Relaxed crystal structures

Cu4O3 (I-43d), relaxed in r2SCAN:
{"group": "I-43d", "cell": {"a": 7.067}, "sites": [["Cu", "16c", 0.2921, 0.2921, 0.2921], ["O", "12b", 0.875, 0, 0.25]]}

BaCu8Te6S (Pm-3), relaxed in r2SCAN:
{"group": "Pm-3", "cell": {"a": 7.025}, "sites": [["Ba", "1a", 0, 0, 0], ["S", "1b", 0.5, 0.5, 0.5], ["Cu", "8i", 0.3048, 0.3048, 0.3048], ["Te", "6f", 0.2236, 0, 0.5]]}

YCu4Al (F-43m), relaxed in r2SCAN:
{"group": "F-43m", "cell": {"a": 7.061}, "sites": [["Y", "4a", 0, 0, 0], ["Al", "4c", 0.25, 0.25, 0.25], ["Cu", "16e", 0.624, 0.624, 0.624]]}

YCu4In (Cmmm), relaxed in r2SCAN:
{"group": "Cmmm", "cell": {"a": 5.017, "b": 9.265, "c": 4.199}, "sites": [["Y", "2a", 0, 0, 0], ["Cu", "4f", 0.25, 0.25, 0.5], ["Cu", "4i", 0, 0.3126, 0], ["In", "2c", 0.5, 0, 0.5]]}

YCu4In (P63mc), relaxed in r2SCAN:
{"group": "P6_3mc", "cell": {"a": 5.059, "c": 8.367}, "sites": [["Y", "2b", "1/3", "2/3", 0.063], ["In", "2b", "1/3", "2/3", 0.4332], ["Cu", "2a", 0, 0, -0.0066], ["Cu", "6c", 0.8333, 0.1667, 0.2466]]}
